Relaxed structures from a DFT study of NH3 adsorbed on bare TiN(100)

They can include metastable forms and reference structures, such as a clean host or a free molecule. Learned potentials proposed many of the starting structures, and made any amorphous part.

A slab (H3N53Ti52), relaxed in r2SCAN+rVV10 with the first 52 atoms held:
108
Lattice="10.77 0 0 0 10.77 0 0 0 23" pbc="T T F"
N 0 0 5
Ti 2.071 0.414 5
N 4.142 0.828 5
Ti 6.213 1.243 5
N 8.285 1.657 5
Ti 10.356 2.071 5
N 1.657 2.485 5
Ti 3.728 2.9 5
N 5.799 3.314 5
Ti 7.87 3.728 5
N 9.941 4.142 5
Ti 1.243 4.557 5
N 3.314 4.971 5
Ti 5.385 5.385 5
N 7.456 5.799 5
Ti 9.527 6.213 5
N 0.828 6.628 5
Ti 2.9 7.042 5
N 4.971 7.456 5
Ti 7.042 7.87 5
N 9.113 8.285 5
Ti 0.414 8.699 5
N 2.485 9.113 5
Ti 4.557 9.527 5
N 6.628 9.941 5
Ti 8.699 10.356 5
Ti 0 0 7.112
N 2.071 0.414 7.112
Ti 4.142 0.828 7.112
N 6.213 1.243 7.112
Ti 8.285 1.657 7.112
N 10.356 2.071 7.112
Ti 1.657 2.485 7.112
N 3.728 2.9 7.112
Ti 5.799 3.314 7.112
N 7.87 3.728 7.112
Ti 9.941 4.142 7.112
N 1.243 4.557 7.112
Ti 3.314 4.971 7.112
N 5.385 5.385 7.112
Ti 7.456 5.799 7.112
N 9.527 6.213 7.112
Ti 0.828 6.628 7.112
N 2.9 7.042 7.112
Ti 4.971 7.456 7.112
N 7.042 7.87 7.112
Ti 9.113 8.285 7.112
N 0.414 8.699 7.112
Ti 2.485 9.113 7.112
N 4.557 9.527 7.112
Ti 6.628 9.941 7.112
N 8.699 10.356 7.112
Ti 2.072 0.414 9.22
N 4.143 0.827 9.237
Ti 6.213 1.244 9.22
N 8.286 1.654 9.241
Ti 10.356 2.069 9.218
N 1.656 2.485 9.237
Ti 3.728 2.9 9.22
N 5.8 3.314 9.237
Ti 7.87 3.731 9.217
N 9.941 4.146 9.24
Ti 1.243 4.556 9.22
N 3.314 4.972 9.237
Ti 5.384 5.385 9.22
N 7.456 5.801 9.239
Ti 9.524 6.231 9.231
N 0.827 6.628 9.238
Ti 2.897 7.042 9.217
N 4.974 7.457 9.24
Ti 7.06 7.873 9.231
N 9.113 8.285 9.238
Ti 0.397 8.696 9.231
N 2.482 9.112 9.241
Ti 4.559 9.527 9.217
N 6.629 9.941 9.239
Ti 8.701 10.338 9.231
N 0 10.769 9.239
Ti 0.004 0.006 11.226
Ti 4.14 0.828 11.228
Ti 8.284 1.662 11.227
Ti 1.656 2.488 11.228
Ti 5.799 3.311 11.228
Ti 9.941 4.14 11.227
Ti 3.316 4.971 11.228
Ti 7.452 5.792 11.225
Ti 0.835 6.623 11.225
Ti 4.968 7.456 11.227
Ti 2.489 9.113 11.227
Ti 6.621 9.945 11.226
Ti 9.113 8.283 11.319
N 2.072 0.416 11.383
N 6.212 1.244 11.383
N 10.357 2.072 11.385
N 3.728 2.9 11.384
N 7.869 3.727 11.385
N 1.244 4.555 11.383
N 5.384 5.383 11.383
N 9.53 6.202 11.385
N 2.901 7.04 11.385
N 7.03 7.867 11.384
N 0.427 8.701 11.384
N 4.556 9.528 11.385
N 8.695 10.369 11.382
N 9.112 8.33 13.603
H 8.878 9.271 13.903
H 8.431 7.693 14.001
H 10.024 8.098 13.98

A slab (H3N53Ti52), relaxed in rev-vdW-DF2 with the first 52 atoms held:
108
Lattice="10.7851 0 0 0 10.7851 0 0 0 23.0322" pbc="T T F"
N 0 0 5.007
Ti 2.074 0.415 5.007
N 4.148 0.829 5.007
Ti 6.222 1.245 5.007
N 8.297 1.659 5.007
Ti 10.37 2.074 5.007
N 1.659 2.489 5.007
Ti 3.733 2.904 5.007
N 5.807 3.319 5.007
Ti 7.881 3.733 5.007
N 9.955 4.148 5.007
Ti 1.245 4.563 5.007
N 3.319 4.978 5.007
Ti 5.393 5.393 5.007
N 7.466 5.807 5.007
Ti 9.54 6.222 5.007
N 0.829 6.637 5.007
Ti 2.904 7.052 5.007
N 4.978 7.466 5.007
Ti 7.052 7.881 5.007
N 9.126 8.297 5.007
Ti 0.415 8.711 5.007
N 2.489 9.126 5.007
Ti 4.563 9.54 5.007
N 6.637 9.955 5.007
Ti 8.711 10.37 5.007
Ti 0 0 7.122
N 2.074 0.415 7.122
Ti 4.148 0.829 7.122
N 6.222 1.245 7.122
Ti 8.297 1.659 7.122
N 10.37 2.074 7.122
Ti 1.659 2.489 7.122
N 3.733 2.904 7.122
Ti 5.807 3.319 7.122
N 7.881 3.733 7.122
Ti 9.955 4.148 7.122
N 1.245 4.563 7.122
Ti 3.319 4.978 7.122
N 5.393 5.393 7.122
Ti 7.466 5.807 7.122
N 9.54 6.222 7.122
Ti 0.829 6.637 7.122
N 2.904 7.052 7.122
Ti 4.978 7.466 7.122
N 7.052 7.881 7.122
Ti 9.126 8.297 7.122
N 0.415 8.711 7.122
Ti 2.489 9.126 7.122
N 4.563 9.54 7.122
Ti 6.637 9.955 7.122
N 8.711 10.37 7.122
Ti 2.075 0.415 9.229
Ti 6.222 1.245 9.229
Ti 10.37 2.072 9.226
Ti 3.733 2.904 9.229
Ti 7.881 3.735 9.227
Ti 1.244 4.562 9.229
Ti 5.391 5.393 9.229
Ti 9.538 6.24 9.24
Ti 2.902 7.052 9.227
Ti 7.07 7.885 9.24
N 9.126 8.296 9.249
Ti 0.397 8.708 9.24
Ti 4.565 9.54 9.226
Ti 8.714 10.352 9.24
N 4.148 0.829 9.251
N 8.297 1.656 9.254
N 1.658 2.489 9.251
N 5.808 3.319 9.251
N 9.954 4.152 9.254
N 3.318 4.979 9.251
N 7.467 5.809 9.252
N 0.828 6.637 9.252
N 4.981 7.468 9.254
N 2.485 9.125 9.254
N 6.638 9.955 9.252
N 0 10.784 9.252
Ti 0.004 0.007 11.241
Ti 4.146 0.83 11.243
Ti 8.296 1.662 11.243
Ti 1.659 2.491 11.243
Ti 5.807 3.316 11.243
Ti 9.955 4.145 11.242
Ti 3.321 4.978 11.243
Ti 7.462 5.8 11.24
Ti 0.836 6.632 11.241
Ti 4.976 7.467 11.243
Ti 2.493 9.126 11.242
Ti 6.629 9.96 11.24
Ti 9.124 8.296 11.332
N 2.075 0.417 11.397
N 6.22 1.246 11.397
N 10.371 2.075 11.398
N 3.733 2.904 11.397
N 7.88 3.732 11.398
N 1.246 4.562 11.397
N 5.391 5.391 11.397
N 9.543 6.21 11.398
N 2.905 7.05 11.398
N 7.041 7.878 11.399
N 0.428 8.714 11.397
N 4.562 9.542 11.398
N 8.707 10.382 11.398
N 9.17 8.305 13.624
H 10.126 8.509 13.932
H 8.9 7.399 14.015
H 8.553 9.021 14.018

A slab (H3N53Ti52), relaxed in vdW-DF2 with the first 52 atoms held:
108
Lattice="11.0371 0 0 0 11.0371 0 0 0 23.5704" pbc="T T F"
N 0 0 5.124
Ti 2.122 0.424 5.124
N 4.245 0.849 5.124
Ti 6.367 1.274 5.124
N 8.491 1.698 5.124
Ti 10.613 2.122 5.124
N 1.698 2.547 5.124
Ti 3.821 2.972 5.124
N 5.943 3.396 5.124
Ti 8.065 3.821 5.124
N 10.188 4.245 5.124
Ti 1.274 4.67 5.124
N 3.396 5.094 5.124
Ti 5.519 5.519 5.124
N 7.641 5.943 5.124
Ti 9.763 6.367 5.124
N 0.849 6.792 5.124
Ti 2.972 7.217 5.124
N 5.094 7.641 5.124
Ti 7.217 8.065 5.124
N 9.339 8.491 5.124
Ti 0.424 8.915 5.124
N 2.547 9.339 5.124
Ti 4.67 9.763 5.124
N 6.792 10.188 5.124
Ti 8.915 10.613 5.124
Ti 0 0 7.288
N 2.122 0.424 7.288
Ti 4.245 0.849 7.288
N 6.367 1.274 7.288
Ti 8.491 1.698 7.288
N 10.613 2.122 7.288
Ti 1.698 2.547 7.288
N 3.821 2.972 7.288
Ti 5.943 3.396 7.288
N 8.065 3.821 7.288
Ti 10.188 4.245 7.288
N 1.274 4.67 7.288
Ti 3.396 5.094 7.288
N 5.519 5.519 7.288
Ti 7.641 5.943 7.288
N 9.763 6.367 7.288
Ti 0.849 6.792 7.288
N 2.972 7.217 7.288
Ti 5.094 7.641 7.288
N 7.217 8.065 7.288
Ti 9.339 8.491 7.288
N 0.424 8.915 7.288
Ti 2.547 9.339 7.288
N 4.67 9.763 7.288
Ti 6.792 10.188 7.288
N 8.915 10.613 7.288
Ti 2.124 0.424 9.447
Ti 6.368 1.275 9.447
Ti 10.612 2.119 9.444
Ti 3.82 2.971 9.447
Ti 8.066 3.824 9.444
Ti 1.273 4.668 9.447
Ti 5.517 5.519 9.447
Ti 2.968 7.217 9.443
Ti 4.673 9.763 9.444
N 4.245 0.848 9.477
N 8.491 1.694 9.482
N 1.697 2.547 9.477
N 5.944 3.396 9.478
N 10.187 4.249 9.482
N 3.396 5.095 9.478
N 7.641 5.944 9.48
Ti 9.76 6.391 9.462
N 0.848 6.792 9.479
N 5.098 7.642 9.482
Ti 7.239 8.069 9.463
N 9.339 8.49 9.475
Ti 0.401 8.911 9.462
N 2.543 9.338 9.482
N 6.793 10.188 9.479
Ti 8.918 10.589 9.462
N 0 11.036 9.479
Ti 0.007 0.011 11.511
Ti 4.24 0.848 11.513
Ti 8.491 1.7 11.513
Ti 1.698 2.552 11.513
Ti 5.944 3.391 11.513
Ti 10.187 4.242 11.513
Ti 3.401 5.094 11.513
Ti 7.634 5.933 11.511
Ti 0.86 6.785 11.511
Ti 5.09 7.642 11.513
Ti 2.548 9.338 11.513
Ti 6.782 10.195 11.511
Ti 9.341 8.491 11.614
N 2.124 0.427 11.652
N 6.365 1.275 11.652
N 10.615 2.124 11.654
N 3.821 2.972 11.652
N 8.064 3.819 11.654
N 1.276 4.668 11.652
N 5.517 5.516 11.652
N 9.767 6.354 11.654
N 2.973 7.215 11.654
N 7.202 8.062 11.653
N 0.437 8.918 11.656
N 4.668 9.765 11.653
N 8.912 10.626 11.655
N 9.299 8.474 13.963
H 9.856 7.709 14.343
H 8.34 8.347 14.285
H 9.648 9.344 14.365

A slab (H3N53Ti52), relaxed in RPBE with the first 52 atoms held:
108
Lattice="10.896 0 0 0 10.896 0 0 0 23.2691" pbc="T T F"
N 0 0 5.058
Ti 2.095 0.419 5.058
N 4.191 0.838 5.058
Ti 6.286 1.258 5.058
N 8.382 1.676 5.058
Ti 10.477 2.095 5.058
N 1.676 2.514 5.058
Ti 3.772 2.934 5.058
N 5.867 3.353 5.058
Ti 7.962 3.772 5.058
N 10.057 4.191 5.058
Ti 1.258 4.61 5.058
N 3.353 5.029 5.058
Ti 5.448 5.448 5.058
N 7.543 5.867 5.058
Ti 9.639 6.286 5.058
N 0.838 6.706 5.058
Ti 2.934 7.124 5.058
N 5.029 7.543 5.058
Ti 7.124 7.962 5.058
N 9.22 8.382 5.058
Ti 0.419 8.801 5.058
N 2.514 9.22 5.058
Ti 4.61 9.639 5.058
N 6.706 10.057 5.058
Ti 8.801 10.477 5.058
Ti 0 0 7.195
N 2.095 0.419 7.195
Ti 4.191 0.838 7.195
N 6.286 1.258 7.195
Ti 8.382 1.676 7.195
N 10.477 2.095 7.195
Ti 1.676 2.514 7.195
N 3.772 2.934 7.195
Ti 5.867 3.353 7.195
N 7.962 3.772 7.195
Ti 10.057 4.191 7.195
N 1.258 4.61 7.195
Ti 3.353 5.029 7.195
N 5.448 5.448 7.195
Ti 7.543 5.867 7.195
N 9.639 6.286 7.195
Ti 0.838 6.706 7.195
N 2.934 7.124 7.195
Ti 5.029 7.543 7.195
N 7.124 7.962 7.195
Ti 9.22 8.382 7.195
N 0.419 8.801 7.195
Ti 2.514 9.22 7.195
N 4.61 9.639 7.195
Ti 6.706 10.057 7.195
N 8.801 10.477 7.195
Ti 2.096 0.419 9.327
N 4.191 0.837 9.343
Ti 6.286 1.258 9.327
N 8.383 1.673 9.345
Ti 10.477 2.093 9.325
N 1.675 2.514 9.343
Ti 3.772 2.933 9.327
N 5.868 3.353 9.343
Ti 7.963 3.774 9.325
N 10.057 4.194 9.345
Ti 1.257 4.609 9.327
N 3.353 5.03 9.343
Ti 5.447 5.448 9.328
N 7.544 5.869 9.345
Ti 9.635 6.306 9.34
N 0.836 6.706 9.345
Ti 2.931 7.124 9.325
N 5.032 7.544 9.345
Ti 7.143 7.966 9.341
Ti 0.399 8.797 9.34
N 2.511 9.219 9.345
Ti 4.612 9.639 9.325
N 6.707 10.057 9.345
Ti 8.804 10.458 9.34
N 0 10.894 9.345
N 9.22 8.382 9.352
Ti 0.006 0.009 11.347
Ti 4.187 0.838 11.348
Ti 8.382 1.679 11.347
Ti 1.676 2.518 11.348
Ti 5.867 3.349 11.348
Ti 10.058 4.188 11.347
Ti 3.356 5.029 11.348
Ti 7.538 5.858 11.347
Ti 0.848 6.7 11.347
Ti 5.025 7.544 11.347
Ti 2.516 9.219 11.347
Ti 6.697 10.064 11.347
N 2.097 0.421 11.523
N 6.284 1.259 11.523
N 10.479 2.096 11.524
N 3.772 2.933 11.523
N 7.961 3.771 11.524
N 1.259 4.608 11.523
N 5.446 5.446 11.523
N 9.643 6.271 11.522
N 2.934 7.123 11.524
N 7.108 7.959 11.522
Ti 9.221 8.382 11.45
N 0.433 8.804 11.523
N 4.609 9.64 11.524
N 8.797 10.492 11.522
N 9.18 8.374 13.833
H 9.78 7.649 14.23
H 8.227 8.191 14.155
H 9.47 9.269 14.232
